Relaxed surfaces of Zr5In2N3 (R-3m)

Miller indices refer to the conventional cell with roughly a = 3.3 Å, c = 52.8 Å. A slab's termination, or an adsorbate's site, needn't be the most stable one. Unless it was free, the lattice is the bulk crystal's, which may come from another functional.

A (01-12) slab (8 In, 12 N and 20 Zr atoms), relaxed in r2SCAN:
40
Lattice="3.2707 0 0 0 17.7403 0 0 0 28.0024" pbc="T T F"
In 0 4.976 7.605
Zr 1.635 2.394 8.378
Zr 1.635 7.375 8.826
N 0 1.056 8.979
N 0 8.565 9.694
Zr 1.635 17.541 9.944
In 1.635 4.749 10.354
N 0 16.034 10.596
Zr 1.635 9.619 10.818
Zr 0 2.251 11.038
Zr 1.635 14.772 11.37
Zr 0 7.079 11.541
In 0 12.113 11.812
N 1.635 0.827 11.85
N 1.635 8.262 12.595
Zr 0 17.176 12.67
In 0 4.445 13.24
N 1.635 15.701 13.319
Zr 0 9.407 13.657
Zr 1.635 1.9 13.805
Zr 0 14.332 14.198
Zr 1.635 6.826 14.346
N 0 0.532 14.683
In 1.635 11.788 14.762
Zr 1.635 16.797 15.333
N 0 7.971 15.407
In 1.635 4.12 16.191
N 0 15.406 16.152
Zr 1.635 9.154 16.461
Zr 0 1.461 16.632
Zr 1.635 13.982 16.964
Zr 0 6.614 17.184
N 1.635 0.199 17.406
In 0 11.484 17.648
Zr 0 16.432 18.058
N 1.635 7.667 18.308
N 1.635 15.177 19.023
Zr 0 8.858 19.176
Zr 0 13.839 19.624
In 1.635 11.257 20.397

A (0001) slab (2 In, 3 N and 5 Zr atoms), relaxed in r2SCAN with the first 4 atoms held:
10
Lattice="3.2707 0 0 -1.6354 2.8325 0 0 0 30.146" pbc="T T F"
In 0 0 12.502
Zr 1.635 0.944 14.971
N 0 1.888 16.27
Zr 0 0 17.574
Zr 0 0 7.529
N 0 1.888 8.776
Zr 1.635 0.944 10.003
N 1.635 0.944 18.873
Zr 0 1.888 20.203
In 0 0 22.679

A (10-11) slab (8 In, 12 N and 20 Zr atoms), relaxed in r2SCAN with the first 18 atoms held:
40
Lattice="3.2707 0 0 -1.6354 17.6648 0 0 0 28.6099" pbc="T T F"
Zr 1.635 10.211 11.815
In 1.635 5.216 12.082
Zr 1.635 0.151 12.353
In 0 12.751 12.624
Zr 0 7.757 12.892
Zr 0 2.801 13.157
N 1.635 16.565 13.366
N 1.635 9.059 13.768
N 1.635 1.554 14.169
Zr 0 15.318 14.378
Zr 0 10.362 14.643
In 0 5.368 14.911
Zr 0 0.303 15.182
In 1.635 12.903 15.453
Zr 1.635 7.908 15.72
Zr 1.635 2.953 15.985
N 0 16.716 16.194
N 0 9.211 16.596
Zr 0 2.374 7.772
N 1.635 1.155 8.5
In 0 5.232 9.167
Zr 0 0.069 9.659
Zr 1.635 7.67 10.196
Zr 1.635 2.703 10.301
N 0 16.355 10.549
N 0 9.002 10.872
N 0 1.424 11.362
Zr 1.635 15.257 11.571
N 0 1.726 16.934
Zr 1.635 15.45 17.209
Zr 1.635 10.543 17.461
In 1.635 5.539 17.76
Zr 1.635 0.403 17.897
In 0 13.062 18.286
Zr 0 8.157 18.557
N 1.635 16.963 19.041
N 1.635 9.364 19.528
Zr 0 15.724 19.852
Zr 0 10.686 20.181
In 1.635 13.269 21.013

A (01-18) slab (8 In, 12 N and 20 Zr atoms), relaxed in r2SCAN:
40
Lattice="3.2707 0 0 0 19.1887 0 0 0 25.5347" pbc="T T F"
Zr 0 0.852 7.668
In 0 16.987 8.148
Zr 1.635 14.364 8.328
N 0 12.914 8.511
N 1.635 1.768 8.739
Zr 1.635 11.432 9.051
N 0 9.793 9.225
In 0 5.671 9.384
Zr 1.635 8.375 9.617
Zr 0 2.525 10.073
Zr 1.635 19.022 10.067
Zr 0 13.473 10.826
In 1.635 16.096 10.896
N 1.635 11.859 11.161
N 0 0.669 11.431
Zr 0 10.281 11.547
N 1.635 8.682 11.756
In 1.635 4.465 11.931
Zr 0 7.114 12.199
Zr 1.635 1.445 12.773
Zr 0 17.978 12.762
Zr 1.635 12.309 13.335
In 0 14.957 13.604
N 0 10.74 13.779
Zr 1.635 9.141 13.987
N 1.635 18.754 14.103
N 0 7.564 14.374
In 0 3.326 14.638
Zr 1.635 5.949 14.709
Zr 0 0.4 15.468
Zr 1.635 16.898 15.462
Zr 0 11.047 15.918
In 1.635 13.752 16.151
N 1.635 9.629 16.31
Zr 0 7.991 16.483
N 0 17.655 16.796
N 1.635 6.508 17.024
Zr 0 5.058 17.206
In 1.635 2.436 17.387
Zr 1.635 18.571 17.867
